Relaxed surfaces of AgCu2AsTe4 (I-42m)

Miller indices refer to the conventional cell with roughly a = 6.2 Å, c = 12.0 Å. A slab's termination, or an adsorbate's site, needn't be the most stable one. Unless it was free, the lattice is the bulk crystal's, which may come from another functional.

A (102) slab with Te2 beyond the crystal's formula (10 Ag, 10 As, 20 Cu and 42 Te atoms), relaxed in r2SCAN+rVV10:
82
Lattice="6.1307 0 0 0 33.9232 0 0 0 26.8316" pbc="T T F"
Te 0.74 5.885 7.71
Te 4.271 8.25 8.836
Te 4.436 25.396 8.912
Te 4.794 4.501 8.971
Te 4.692 21.354 9.041
Cu 2.817 6.154 9.081
As 2.719 10.357 9.067
Te 4.592 12.186 9.166
Te 4.723 16.455 9.168
As 2.821 27.44 9.181
Te 4.638 29.322 9.312
Te 4.792 33.585 9.26
Ag 3.8 18.956 9.826
Cu 3.379 23.335 9.832
Cu 3.531 14.353 9.858
Cu 3.557 31.506 9.932
Ag 4.02 2.033 10.518
Ag 5.995 8.162 11
Te 1.416 14.129 11.108
Ag 6.006 25.155 11.146
Cu 5.792 3.982 11.243
Te 1.495 5.787 11.207
Cu 5.908 20.784 11.158
Te 1.487 31.193 11.231
Te 1.337 1.996 11.336
Cu 5.991 12.096 11.279
As 0.085 16.49 11.255
Te 1.436 18.825 11.253
Te 1.414 22.789 11.262
Cu 6.076 29.159 11.392
As 0.117 33.519 11.374
Te 1.608 10.261 11.456
Te 1.636 27.271 11.53
Cu 3.023 1.752 13.241
Cu 3.056 18.624 13.194
Ag 3.043 14.336 13.321
Te 4.569 20.654 13.325
Te 4.532 3.783 13.436
As 2.927 5.882 13.416
Te 4.532 7.981 13.396
Te 4.562 12.023 13.358
Te 4.601 16.621 13.39
As 3.006 22.844 13.416
Te 4.601 29.066 13.442
Te 4.569 25.033 13.506
Ag 3.043 31.351 13.511
Te 4.562 33.664 13.474
Cu 3.023 10.012 13.59
Cu 3.056 27.063 13.637
Te 1.636 18.417 15.301
Te 1.608 1.503 15.375
Cu 6.076 16.529 15.44
Te 1.337 9.768 15.496
As 0.117 12.168 15.457
Te 1.495 5.978 15.624
Cu 5.792 7.782 15.588
Te 1.487 14.495 15.6
Te 1.414 22.899 15.57
Te 1.436 26.863 15.579
As 0.085 29.198 15.577
Cu 5.991 33.592 15.553
Ag 6.006 20.532 15.685
Cu 5.908 24.903 15.674
Te 1.416 31.558 15.724
Ag 5.995 3.602 15.832
Ag 4.02 9.731 16.313
Cu 3.557 14.182 16.9
Cu 3.379 22.353 16.999
Ag 3.8 26.731 17.005
Cu 3.531 31.334 16.973
Te 4.638 16.365 17.52
Te 4.792 12.102 17.571
As 2.821 18.248 17.651
Te 4.723 29.232 17.664
Te 4.592 33.501 17.666
As 2.719 1.407 17.765
Cu 2.817 5.61 17.75
Te 4.692 24.333 17.791
Te 4.794 7.263 17.861
Te 4.436 20.291 17.919
Te 4.271 3.514 17.995
Te 0.74 5.879 19.122

A (102) slab with AgAsTe2 beyond the crystal's formula (6 Ag, 6 As, 10 Cu and 22 Te atoms), relaxed in r2SCAN+rVV10:
44
Lattice="6.1307 0 0 0 16.9616 0 0 0 25.2668" pbc="T T F"
Te 2.288 2.588 7.112
Te 1.317 6.446 7.114
As 5.942 8.571 7.363
Cu 0.385 4.193 7.73
Te 1.381 10.571 7.724
Te 4.232 3.868 8.819
Ag 0.236 1.788 8.899
Te 4.509 12.6 9.135
Ag 2.892 6.337 9.33
As 2.886 14.637 9.299
Cu 2.847 1.742 9.536
Cu 3.176 10.451 9.504
Te 4.458 16.754 9.637
Te 4.656 8.398 9.659
Ag 6.125 12.54 11.341
As 6.013 4.122 11.452
Te 1.624 10.294 11.52
Te 1.434 1.95 11.636
Cu 0.141 8.24 11.608
Te 1.602 14.743 11.625
Cu 0.026 16.745 11.554
Te 1.563 6.155 11.721
Te 4.628 8.208 13.546
Te 4.499 12.413 13.631
Te 4.668 16.582 13.642
Te 4.69 4.069 13.747
Cu 3.207 6.123 13.659
Cu 3.091 14.58 13.713
As 2.948 10.241 13.815
Ag 3.06 1.823 13.926
Te 1.591 5.965 15.608
Te 1.393 14.57 15.63
Cu 5.912 12.621 15.731
Cu 0.111 3.911 15.763
Ag 5.958 8.026 15.936
As 5.952 16.687 15.968
Te 1.444 1.763 16.132
Te 1.167 10.495 16.448
Ag 3.301 12.575 16.368
Te 4.446 3.792 17.543
Cu 3.45 10.169 17.537
As 2.877 5.792 17.904
Te 4.383 7.917 18.153
Te 5.353 11.775 18.155

A (102) slab with AgAsTe4 beyond the crystal's formula (10 Ag, 10 As, 18 Cu and 40 Te atoms), relaxed in r2SCAN+rVV10:
78
Lattice="6.1307 0 0 0 33.9232 0 0 0 23.1488" pbc="T T F"
Te 1.367 6.583 7.059
Te 1.099 23.309 7.116
Te 1.646 2.583 7.175
As 5.877 8.624 7.334
As 5.904 25.502 7.252
Te 1.663 31.631 7.32
Te 1.589 27.378 7.363
Te 1.561 10.509 7.478
Te 1.724 14.782 7.473
Te 0.869 19.774 7.665
Ag 0.735 0.204 7.989
Cu 0.295 4.536 7.987
Cu 0.481 29.531 8.025
Cu 0.491 12.685 8.114
Ag 0.737 17.151 8.423
Te 4.675 20.758 8.892
Ag 2.936 23.429 9.079
Cu 2.828 1.997 9.307
Ag 2.922 6.36 9.302
Te 4.487 29.303 9.258
Te 4.502 0.053 9.417
Te 4.471 3.993 9.417
Te 4.541 12.391 9.406
Cu 2.69 19.112 9.37
As 3.147 31.648 9.413
Cu 3.01 10.343 9.549
Cu 2.966 27.238 9.485
As 3.161 14.708 9.6
Te 4.333 17.125 9.613
Te 4.72 25.411 9.63
Te 4.699 8.456 9.685
Cu 0.03 17.005 11.423
Cu 6.121 33.761 11.357
Te 1.501 1.87 11.482
Te 1.507 22.951 11.478
Te 1.456 27.139 11.501
Ag 6.111 29.474 11.473
As 6.059 4.049 11.574
Te 1.533 10.261 11.597
Te 1.456 14.882 11.648
As 5.839 21.011 11.574
Te 1.533 31.76 11.552
Te 1.501 6.228 11.667
Ag 6.111 12.547 11.676
Te 1.507 19.07 11.671
Cu 0.03 25.016 11.726
Cu 6.121 8.26 11.792
Te 4.72 16.61 13.519
Te 4.333 24.897 13.536
As 3.161 27.313 13.549
Te 4.699 33.565 13.464
Cu 3.01 31.678 13.6
Te 4.471 4.105 13.731
Te 4.502 8.045 13.732
As 3.147 10.373 13.736
Cu 2.966 14.783 13.664
Te 4.541 29.63 13.743
Ag 2.922 1.738 13.847
Cu 2.828 6.101 13.842
Cu 2.69 22.909 13.779
Te 4.487 12.718 13.891
Ag 2.936 18.592 14.069
Te 4.675 21.264 14.257
Ag 0.737 24.871 14.725
Cu 0.491 29.336 15.035
Cu 0.481 12.491 15.124
Cu 0.295 3.562 15.162
Ag 0.735 7.894 15.16
Te 0.869 22.247 15.484
Te 1.724 27.24 15.676
Te 1.561 31.513 15.671
Te 1.663 10.39 15.829
Te 1.589 14.643 15.786
As 5.877 33.397 15.814
As 5.904 16.519 15.897
Te 1.646 5.515 15.974
Te 1.099 18.712 16.033
Te 1.367 1.515 16.09

A (102) slab with As6Cu4Te10 beyond the crystal's formula (8 Ag, 14 As, 20 Cu and 42 Te atoms), relaxed in r2SCAN+rVV10:
84
Lattice="6.1307 0 0 0 33.9232 0 0 0 27.1082" pbc="T T F"
As 5.142 5.217 7.668
Te 0.979 23.39 7.935
Te 1.233 6.406 8.103
As 0.491 21.001 8.641
Te 4.496 8.349 8.931
Te 4.119 21.045 9.138
As 2.712 10.263 9.187
Te 4.833 16.349 9.175
Te 4.607 25.441 9.155
Te 4.584 12.102 9.254
Cu 3.143 23.419 9.285
Cu 3.674 5.991 9.432
As 2.848 27.404 9.365
Te 4.625 29.33 9.433
Te 4.624 3.612 9.57
Cu 3.564 14.296 9.876
Ag 3.466 18.502 10.058
Cu 5.932 21.037 11.037
Te 1.729 5.895 11.082
Ag 6.079 8.061 11.17
Te 1.493 14.05 11.184
Te 1.403 31.438 11.2
Cu 6.069 12.02 11.307
Te 1.569 22.975 11.27
Cu 0.203 3.848 11.435
As 0.051 16.363 11.373
Cu 3.834 30.559 11.428
As 6.07 33.691 11.416
Te 1.195 18.784 11.504
Ag 6.03 25.211 11.5
Te 1.631 1.738 11.58
Te 1.666 10.195 11.602
Cu 6.073 29.319 11.581
Te 1.638 27.383 11.711
Cu 3.054 18.684 13.263
Te 4.575 20.748 13.253
Te 4.696 12.087 13.448
Cu 3.267 1.772 13.543
Te 4.734 3.847 13.488
Ag 2.882 14.246 13.496
Te 4.506 16.606 13.512
As 3.074 5.882 13.554
Te 4.734 7.917 13.62
Cu 3.267 9.992 13.565
As 2.946 22.844 13.554
Te 4.506 29.082 13.596
Ag 2.882 31.441 13.612
Te 4.696 33.601 13.66
Cu 3.054 27.003 13.845
Te 4.575 24.939 13.855
Te 1.638 18.304 15.397
Te 1.666 1.57 15.506
Te 1.631 10.026 15.528
Cu 6.073 16.368 15.527
Ag 6.03 20.476 15.608
Te 1.195 26.903 15.605
Cu 0.203 7.916 15.673
As 6.07 11.997 15.692
Cu 3.834 15.129 15.68
As 0.051 29.324 15.735
Te 1.569 22.712 15.838
Cu 6.069 33.668 15.801
Ag 6.079 3.704 15.938
Te 1.403 14.25 15.908
Te 1.493 31.637 15.925
Te 1.729 5.87 16.027
Cu 5.932 24.651 16.071
Ag 3.466 27.185 17.05
Cu 3.564 31.391 17.232
Te 4.624 8.152 17.539
Cu 3.674 5.774 17.676
Te 4.625 16.357 17.675
As 2.848 18.284 17.743
Cu 3.143 22.269 17.823
As 2.712 1.501 17.921
Te 4.833 29.338 17.933
Te 4.584 33.586 17.855
Te 4.607 20.246 17.953
Te 4.119 24.642 17.97
Te 4.496 3.416 18.177
As 0.491 24.686 18.467
Te 1.233 5.359 19.006
Te 0.979 22.297 19.173
As 5.142 6.547 19.44

A (102) slab with AgAsTe4 beyond the crystal's formula (5 Ag, 5 As, 8 Cu and 20 Te atoms), relaxed in r2SCAN+rVV10:
38
Lattice="6.1307 0 0 0 16.9616 0 0 0 23.1488" pbc="T T F"
Te 1.131 6.409 7.148
As 5.955 8.604 7.317
Te 1.729 14.791 7.434
Te 1.626 10.495 7.453
Te 0.91 2.841 7.658
Cu 0.537 12.668 8.088
Ag 0.785 0.215 8.404
Te 4.711 3.801 8.89
Ag 2.981 6.489 9.101
Te 4.548 12.368 9.322
Cu 2.73 2.145 9.356
As 3.195 14.7 9.536
Te 4.365 0.154 9.571
Cu 3.024 10.303 9.556
Te 4.759 8.463 9.689
Cu 0.078 0.032 11.369
Te 1.544 5.995 11.493
As 5.879 4.049 11.574
Te 1.497 10.2 11.561
Ag 0.004 12.53 11.574
Te 1.497 14.86 11.588
Te 1.544 2.103 11.655
Cu 0.078 8.066 11.78
Te 4.759 16.597 13.46
Te 4.365 7.944 13.578
As 3.195 10.36 13.613
Cu 3.024 14.757 13.593
Cu 2.73 5.953 13.793
Te 4.548 12.692 13.827
Ag 2.981 1.609 14.048
Te 4.711 4.297 14.259
Ag 0.785 7.883 14.745
Cu 0.537 12.392 15.061
Te 0.91 5.257 15.491
Te 1.729 10.269 15.715
Te 1.626 14.564 15.695
As 5.955 16.455 15.832
Te 1.131 1.689 16.001

A (102) slab with As2Te2 beyond the crystal's formula (5 Ag, 7 As, 10 Cu and 22 Te atoms), relaxed in r2SCAN+rVV10:
44
Lattice="6.1307 0 0 0 16.9616 0 0 0 27.3849" pbc="T T F"
Te 2.472 8.095 7.72
As 0.72 9.86 8.426
Te 4.318 12.933 8.912
As 2.627 14.913 9.268
Te 4.705 4.039 9.397
Te 4.438 16.799 9.5
Ag 2.979 6.128 9.607
Te 4.818 8.641 9.597
Cu 3.376 2.025 10.082
Cu 3.702 10.847 10.066
Te 1.455 10.302 11.16
Ag 5.785 12.498 11.211
Te 1.319 1.746 11.399
Cu 5.976 16.613 11.517
Te 1.454 14.658 11.6
As 5.991 4.017 11.662
Te 1.375 6.205 11.813
Cu 0.007 8.305 11.878
Te 4.458 16.549 13.545
Cu 3.004 14.498 13.614
Ag 2.838 1.833 13.692
Te 4.424 8.237 13.718
As 2.78 10.314 13.692
Te 4.424 12.39 13.667
Te 4.458 4.079 13.84
Cu 3.004 6.13 13.771
Cu 0.007 12.323 15.507
Te 1.375 14.423 15.572
As 5.991 16.611 15.723
Te 1.454 5.97 15.784
Cu 5.976 4.015 15.868
Te 1.319 1.92 15.986
Ag 5.785 8.13 16.174
Te 1.455 10.326 16.224
Cu 3.376 1.641 17.303
Cu 3.702 9.781 17.319
Te 4.818 11.986 17.788
Ag 2.979 14.5 17.778
Te 4.438 3.829 17.884
Te 4.705 16.589 17.988
As 2.627 5.714 18.117
Te 4.318 7.695 18.473
As 0.72 10.768 18.959
Te 2.472 12.533 19.665

A (102) slab with Cu2Te2 beyond the crystal's formula (10 Ag, 10 As, 22 Cu and 42 Te atoms), relaxed in r2SCAN+rVV10:
84
Lattice="6.1307 0 0 0 33.9232 0 0 0 27.1082" pbc="T T F"
Te 3.941 33.061 7.551
Te 1.637 31.942 8.885
Te 1.372 19.025 9.05
Cu 3.658 1.05 9.098
Te 1.195 1.874 9.083
Te 1.668 15.036 9.116
Cu 5.855 33.692 9.174
As 5.835 4.07 9.34
As 5.877 21.069 9.288
Te 1.722 27.203 9.286
Te 1.54 5.92 9.403
Te 1.652 10.165 9.358
Te 1.562 22.952 9.383
Cu 0.3 16.961 9.95
Ag 0.743 12.681 10.015
Cu 0.482 25.14 9.995
Cu 0.45 8.08 10.08
Ag 0.835 29.586 10.395
Cu 2.634 31.599 11.187
Te 4.477 7.872 11.35
Cu 2.803 14.489 11.282
Ag 2.93 18.856 11.293
Te 4.534 24.873 11.289
Te 4.493 33.425 11.32
Ag 2.862 1.876 11.386
As 3.139 10.219 11.447
Te 4.486 12.552 11.416
Te 4.458 16.486 11.384
As 3.171 27.207 11.404
Te 4.357 29.623 11.358
Cu 2.934 5.827 11.522
Cu 2.994 22.837 11.469
Te 4.697 20.96 11.643
Te 4.675 3.983 11.712
Cu 6.062 29.365 13.237
Cu 6.112 12.368 13.35
Te 1.413 31.416 13.401
Te 1.482 14.407 13.467
Te 1.528 22.783 13.527
Ag 6.111 25.073 13.547
Te 1.496 27.382 13.507
Te 1.496 5.776 13.602
Ag 6.111 8.084 13.562
Te 1.528 10.375 13.581
As 6.035 16.579 13.554
Te 1.482 18.751 13.642
As 5.944 33.54 13.554
Te 1.413 1.742 13.707
Cu 6.112 20.789 13.758
Cu 6.062 3.792 13.871
Te 4.675 29.175 15.397
Te 4.697 12.197 15.466
Cu 2.994 10.321 15.639
Cu 2.934 27.331 15.586
As 3.171 5.951 15.704
Te 4.458 16.672 15.724
Te 4.486 20.606 15.692
As 3.139 22.938 15.661
Ag 2.862 31.282 15.722
Te 4.357 3.535 15.75
Te 4.534 8.285 15.819
Ag 2.93 14.302 15.815
Cu 2.803 18.668 15.826
Te 4.477 25.285 15.758
Te 4.493 33.656 15.788
Cu 2.634 1.559 15.921
Ag 0.835 3.572 16.714
Cu 0.45 25.078 17.029
Cu 0.482 8.018 17.114
Ag 0.743 20.476 17.093
Cu 0.3 16.196 17.158
Te 1.562 10.205 17.725
Te 1.54 27.238 17.705
Te 1.722 5.954 17.822
As 5.877 12.089 17.82
Te 1.652 22.993 17.75
As 5.835 29.087 17.768
Cu 5.855 33.389 17.934
Te 1.668 18.121 17.992
Te 1.195 31.284 18.025
Cu 3.658 32.108 18.01
Te 1.372 14.133 18.058
Te 1.637 1.215 18.223
Te 3.941 0.096 19.557

A (102) slab with As6Cu2Te8 beyond the crystal's formula (8 Ag, 14 As, 18 Cu and 40 Te atoms), relaxed in r2SCAN+rVV10:
80
Lattice="6.1307 0 0 0 33.9232 0 0 0 29.2263" pbc="T T F"
As 5.632 5.523 8.434
Te 4.366 8.43 9.067
As 2.663 10.448 9.32
Te 4.235 3.635 9.422
Cu 3.521 6.089 9.535
Te 4.371 12.331 9.594
As 3.601 27.454 10.008
Te 4.432 29.766 10.09
Te 1.131 5.838 10.505
Te 1.378 14.353 11.228
Te 1.813 22.63 11.204
Ag 5.96 8.189 11.313
As 5.934 16.434 11.31
Cu 5.936 3.664 11.402
Te 1.573 18.366 11.37
Te 1.651 31.674 11.353
As 6.028 33.651 11.403
Cu 6.065 12.248 11.47
Te 1.481 1.801 11.575
Te 1.598 27.456 11.627
Te 1.537 10.288 11.703
Cu 0.544 20.579 11.947
Ag 0.592 24.943 11.894
Cu 0.264 29.643 11.853
Te 4.571 20.411 13.237
As 2.918 5.949 13.342
Ag 2.998 14.347 13.409
Cu 3.047 18.353 13.426
As 3.207 22.742 13.377
Cu 3.141 1.758 13.51
Te 4.546 3.868 13.524
Te 4.578 25.063 13.544
Cu 3.152 10.111 13.639
Te 4.668 12.128 13.588
Te 4.556 8.006 13.659
Te 4.713 16.471 13.668
Cu 3.109 27.194 13.717
Te 4.698 29.21 13.708
Ag 3.033 31.458 13.727
Te 4.698 33.683 13.685
Te 1.632 18.269 15.541
Ag 6.098 20.495 15.499
Te 1.633 22.742 15.518
Cu 0.043 24.758 15.509
Te 1.647 1.558 15.558
Te 1.602 5.901 15.638
Cu 0.087 7.918 15.587
Te 1.49 10.023 15.568
Te 1.48 14.161 15.702
Cu 0.075 16.271 15.716
Te 1.513 26.889 15.682
Ag 6.064 3.682 15.817
As 0.142 29.211 15.849
Cu 6.112 33.599 15.8
As 5.983 12.08 15.884
Te 1.506 31.542 15.99
Ag 3.657 27.009 17.332
Cu 3.61 31.373 17.28
Cu 3.329 22.309 17.373
Te 4.603 7.741 17.524
Te 4.664 24.496 17.599
Te 4.546 16.228 17.651
Cu 3 5.781 17.757
Cu 2.871 14.365 17.825
As 2.962 18.301 17.823
As 2.869 1.595 17.917
Ag 2.895 9.84 17.913
Te 4.716 20.278 17.873
Te 4.639 33.587 17.856
Te 4.443 3.676 17.998
Te 4.878 29.322 18.022
Te 4.196 12.191 18.721
Te 1.367 22.186 19.136
As 0.535 24.499 19.218
Te 1.306 5.698 19.633
Cu 0.456 11.94 19.691
Te 1.17 14.394 19.805
As 5.728 7.581 19.907
Te 1.3 9.599 20.16
As 2.567 12.506 20.792

A (102) slab with As4Cu2Te8 beyond the crystal's formula (3 Ag, 7 As, 8 Cu and 20 Te atoms), relaxed in r2SCAN+rVV10:
38
Lattice="6.1307 0 0 0 16.9616 0 0 0 27.1082" pbc="T T F"
As 5.149 5.62 7.676
Te 1.253 6.754 8.2
Te 4.539 8.67 9.155
Te 4.636 3.868 9.442
Cu 3.708 6.273 9.503
As 2.847 10.645 9.526
Te 4.483 12.598 9.821
Te 1.734 5.991 11.113
Te 1.51 14.569 11.208
As 6.061 16.668 11.222
Cu 0.21 3.905 11.326
Ag 0.012 8.18 11.342
Te 1.576 1.74 11.434
Cu 0.122 12.466 11.636
Te 1.6 10.403 11.83
Cu 3.252 1.703 13.358
Te 4.718 3.81 13.372
Te 4.674 16.561 13.475
As 3.11 5.882 13.554
Te 4.674 12.165 13.633
Ag 2.926 14.363 13.554
Te 4.718 7.954 13.737
Cu 3.252 10.061 13.75
Te 1.6 1.361 15.278
Cu 0.122 16.26 15.472
Te 1.576 10.024 15.675
Ag 0.012 3.584 15.766
Cu 0.21 7.859 15.782
As 6.061 12.057 15.887
Te 1.51 14.156 15.9
Te 1.734 5.773 15.996
Te 4.483 16.128 17.288
As 2.847 1.119 17.582
Cu 3.708 5.491 17.605
Te 4.636 7.897 17.667
Te 4.539 3.095 17.953
Te 1.253 5.01 18.908
As 5.149 6.144 19.432

A (102) slab with As2Cu4Te4 beyond the crystal's formula (10 Ag, 12 As, 24 Cu and 44 Te atoms), relaxed in r2SCAN+rVV10:
90
Lattice="6.1307 0 0 0 33.9232 0 0 0 25.2668" pbc="T T F"
Te 1.461 23.555 6.89
Te 2.02 2.537 6.996
As 5.924 25.582 7.139
Te 1.135 6.359 7.159
As 5.736 8.452 7.316
Te 1.56 27.506 7.326
Te 1.711 31.731 7.317
Te 1.494 10.288 7.4
Cu 0.163 4.089 7.628
Cu 0.464 29.665 7.956
Ag 0.821 0.283 8.249
Cu 0.152 22.079 8.282
Te 4.053 3.843 8.667
Te 4.44 12.514 9.154
Ag 2.855 6.284 9.297
Cu 0.734 11.619 9.33
Ag 2.799 23.272 9.282
Te 4.553 29.356 9.291
Cu 2.693 1.822 9.399
As 2.879 14.701 9.414
Cu 3.063 27.286 9.354
Te 4.465 0.019 9.469
Cu 2.974 10.418 9.519
Te 4.665 16.604 9.458
Te 4.709 25.369 9.484
As 3.136 31.633 9.455
Te 4.557 20.981 9.603
Te 4.545 8.407 9.671
Cu 3.507 18.711 10.1
As 5.926 4.101 11.288
Te 1.429 18.661 11.447
Te 1.554 27.263 11.39
Cu 6.092 33.763 11.39
Te 1.361 1.973 11.506
Ag 5.972 12.539 11.52
Te 1.532 10.262 11.633
Cu 6.062 16.585 11.585
Cu 0.046 25.241 11.558
Ag 6.099 29.529 11.578
Te 1.54 31.806 11.618
Te 1.415 6.163 11.663
Cu 6.121 8.243 11.653
Te 1.638 14.695 11.737
As 0.017 20.977 11.712
Te 1.518 23.184 11.735
Te 4.583 25.102 13.532
Te 4.703 33.591 13.53
Te 4.598 4.101 13.634
Cu 3.056 6.12 13.614
Te 4.48 8.199 13.604
Te 4.605 16.48 13.648
As 3.082 27.31 13.555
Ag 2.906 1.824 13.747
Ag 3.034 18.757 13.689
Cu 3.111 23.045 13.709
Cu 2.997 31.701 13.682
Te 4.427 12.39 13.761
Te 4.494 29.625 13.82
Cu 3.027 14.523 13.877
Te 4.619 21.023 13.877
As 2.861 10.262 13.979
Cu 0.441 29.575 15.167
Te 1.479 5.956 15.596
Cu 6.039 3.945 15.748
Te 1.492 27.305 15.664
Te 1.399 14.344 15.798
As 0.071 16.653 15.812
Te 1.644 22.917 15.783
Te 1.6 31.682 15.809
Cu 3.8 2.744 15.937
Cu 5.758 12.541 15.868
Cu 6.129 21 15.913
As 5.945 33.585 15.853
Ag 5.921 8.079 15.97
Te 1.487 18.93 15.976
Ag 5.864 25.014 15.985
Te 1.375 1.849 16.113
Te 0.988 10.52 16.6
Ag 3.886 14.08 17.018
Cu 3.218 26.207 16.985
Cu 3.53 18.621 17.311
Cu 3.228 10.274 17.639
Te 4.559 4.075 17.867
Te 4.777 16.555 17.949
Te 4.625 20.78 17.941
As 2.671 5.911 17.951
Te 4.2 8.004 18.107
As 2.858 22.704 18.128
Te 5.085 11.826 18.271
Te 4.527 24.731 18.376

A (102) slab with As4Cu4Te10 beyond the crystal's formula (3 Ag, 7 As, 10 Cu and 22 Te atoms), relaxed in r2SCAN+rVV10:
42
Lattice="6.1307 0 0 0 16.9616 0 0 0 27.1082" pbc="T T F"
As 5.091 5.489 7.656
Te 1.211 6.598 8.145
Te 4.5 8.565 9.039
As 2.713 10.474 9.333
Te 4.578 12.33 9.403
Te 4.547 3.781 9.465
Cu 3.67 6.197 9.48
Te 4.653 16.675 9.477
Cu 3.578 14.528 10.082
Te 1.682 5.982 11.078
Te 1.632 1.823 11.325
Cu 0.146 3.916 11.333
Ag 6.083 8.187 11.273
Te 1.457 14.245 11.32
Cu 6.06 12.199 11.458
As 0.098 16.629 11.468
Te 1.651 10.344 11.728
Cu 3.158 1.781 13.344
Te 4.706 3.82 13.415
Te 4.609 12.059 13.512
As 3.088 5.882 13.554
Ag 3.071 14.363 13.554
Te 4.609 16.667 13.596
Te 4.706 7.944 13.693
Cu 3.158 9.983 13.764
Te 1.651 1.42 15.38
As 0.098 12.096 15.64
Cu 6.06 16.526 15.65
Ag 6.083 3.577 15.835
Cu 0.146 7.848 15.775
Te 1.632 9.941 15.783
Te 1.457 14.48 15.789
Te 1.682 5.782 16.031
Cu 3.578 14.198 17.026
Cu 3.67 5.567 17.628
Te 4.547 7.983 17.643
Te 4.653 12.051 17.631
Te 4.578 16.396 17.705
As 2.713 1.29 17.775
Te 4.5 3.199 18.069
Te 1.211 5.166 18.963
As 5.091 6.275 19.452

A (112) slab (3 Ag, 3 As, 6 Cu and 12 Te atoms), relaxed in RPBE with the first 12 atoms held:
24
Lattice="7.5166 0 0 0 8.9093 0 0 0 22.5632" pbc="T T F"
As 0.086 4.455 5.685
Ag 7.51 0 6.354
Cu 3.775 2.307 6.445
Cu 3.775 6.602 6.445
Te 4.784 0 6.69
Te 5.088 4.455 6.671
Te 1.28 2.384 6.911
Te 1.28 6.526 6.911
As 4.877 0 9.538
Cu 1.118 2.227 9.538
Ag 4.877 4.455 9.538
Cu 1.118 6.682 9.538
Te 2.268 0 10.351
Te 2.188 4.455 10.369
Te 6.217 2.167 10.525
Te 6.217 6.743 10.525
Cu 6.005 2.224 13.146
As 2.262 4.455 13.08
Cu 6.005 6.685 13.146
Ag 2.154 0 13.26
Te 7.167 4.455 13.882
Te 6.983 0 14.01
Te 3.569 2.352 14.094
Te 3.569 6.557 14.094

A (112) slab with OH added as an adsorbate (3 Ag, 3 As, 6 Cu, 1 H, 1 O and 12 Te atoms), relaxed in RPBE with the first 12 atoms held:
26
Lattice="7.5166 0 0 0 8.9093 0 0 0 22.5632" pbc="T T F"
As 0.086 4.455 5.685
Ag 7.51 0 6.354
Cu 3.775 2.307 6.445
Cu 3.775 6.602 6.445
Te 4.784 0 6.69
Te 5.088 4.455 6.671
Te 1.28 2.384 6.911
Te 1.28 6.526 6.911
As 4.877 0 9.538
Cu 1.118 2.227 9.538
Ag 4.877 4.455 9.538
Cu 1.118 6.682 9.538
Te 2.065 4.455 10.439
Te 2.09 0 10.45
Te 6.195 2.15 10.537
Te 6.195 6.759 10.537
Te 0.767 4.455 12.957
Cu 7.06 2.144 13.125
Cu 7.06 6.766 13.125
Te 1.144 0 13.192
Ag 3.814 0 14.352
As 3.866 4.455 14.49
Te 5.396 2.28 15.068
Te 5.396 6.629 15.068
O 2.843 4.455 16.009
H 3.415 4.455 16.797

A (112) slab with OH added as an adsorbate (3 Ag, 3 As, 6 Cu, 1 H, 1 O and 12 Te atoms), relaxed in RPBE with the first 12 atoms held:
26
Lattice="7.5166 0 0 0 8.9093 0 0 0 22.5632" pbc="T T F"
As 0.086 4.455 5.685
Ag 7.51 0 6.354
Cu 3.775 2.307 6.445
Cu 3.775 6.602 6.445
Te 4.784 0 6.69
Te 5.088 4.455 6.671
Te 1.28 2.384 6.911
Te 1.28 6.526 6.911
As 4.877 0 9.538
Cu 1.118 2.227 9.538
Ag 4.877 4.455 9.538
Cu 1.118 6.682 9.538
Te 2.273 0 10.301
Te 2.18 4.455 10.366
Te 6.221 2.163 10.535
Te 6.216 6.748 10.531
Cu 5.922 2.315 13.142
As 2.222 4.456 13.09
Cu 5.914 6.636 13.149
Ag 2.289 8.906 13.185
Te 7.007 0.011 13.839
Te 7.158 4.474 13.944
Te 3.528 2.375 14.147
Te 3.521 6.532 14.154
O 6.999 8.823 15.864
H 0.248 0.429 16.179

A (112) slab with O2H added as an adsorbate (3 Ag, 3 As, 6 Cu, 1 H, 2 O and 12 Te atoms), relaxed in RPBE with the first 12 atoms held:
27
Lattice="7.5166 0 0 0 8.9093 0 0 0 22.5632" pbc="T T F"
As 0.086 4.455 5.685
Ag 7.51 0 6.354
Cu 3.775 2.307 6.445
Cu 3.775 6.602 6.445
Te 4.784 0 6.69
Te 5.088 4.455 6.671
Te 1.28 2.384 6.911
Te 1.28 6.526 6.911
As 4.877 0 9.538
Cu 1.118 2.227 9.538
Ag 4.877 4.455 9.538
Cu 1.118 6.682 9.538
Te 2.276 0 10.305
Te 2.181 4.454 10.373
Te 6.22 2.163 10.532
Te 6.223 6.746 10.532
Cu 5.893 2.304 13.132
As 2.224 4.452 13.098
Cu 5.903 6.595 13.134
Ag 2.261 0.019 13.209
Te 6.982 8.905 13.797
Te 7.156 4.447 13.94
Te 3.514 6.541 14.144
Te 3.52 2.384 14.175
O 7.175 0.014 15.859
O 5.858 8.9 16.51
H 5.839 7.976 16.83

A (112) slab with O2H added as an adsorbate (3 Ag, 3 As, 6 Cu, 1 H, 2 O and 12 Te atoms), relaxed in RPBE with the first 12 atoms held:
27
Lattice="7.5166 0 0 0 8.9093 0 0 0 22.5632" pbc="T T F"
As 0.086 4.455 5.685
Ag 7.51 0 6.354
Cu 3.775 2.307 6.445
Cu 3.775 6.602 6.445
Te 4.784 0 6.69
Te 5.088 4.455 6.671
Te 1.28 2.384 6.911
Te 1.28 6.526 6.911
As 4.877 0 9.538
Cu 1.118 2.227 9.538
Ag 4.877 4.455 9.538
Cu 1.118 6.682 9.538
Te 2.055 4.455 10.447
Te 2.092 -0.001 10.455
Te 6.192 2.151 10.538
Te 6.193 6.759 10.538
Te 0.766 4.452 12.966
Cu 7.035 2.141 13.112
Cu 7.046 6.758 13.102
Te 1.131 8.908 13.186
Ag 3.811 0.019 14.318
As 3.921 4.498 14.525
Te 5.406 2.266 15.084
Te 5.403 6.658 15.073
O 3.111 4.724 16.198
O 2.117 3.633 16.367
H 2.583 3.091 17.036
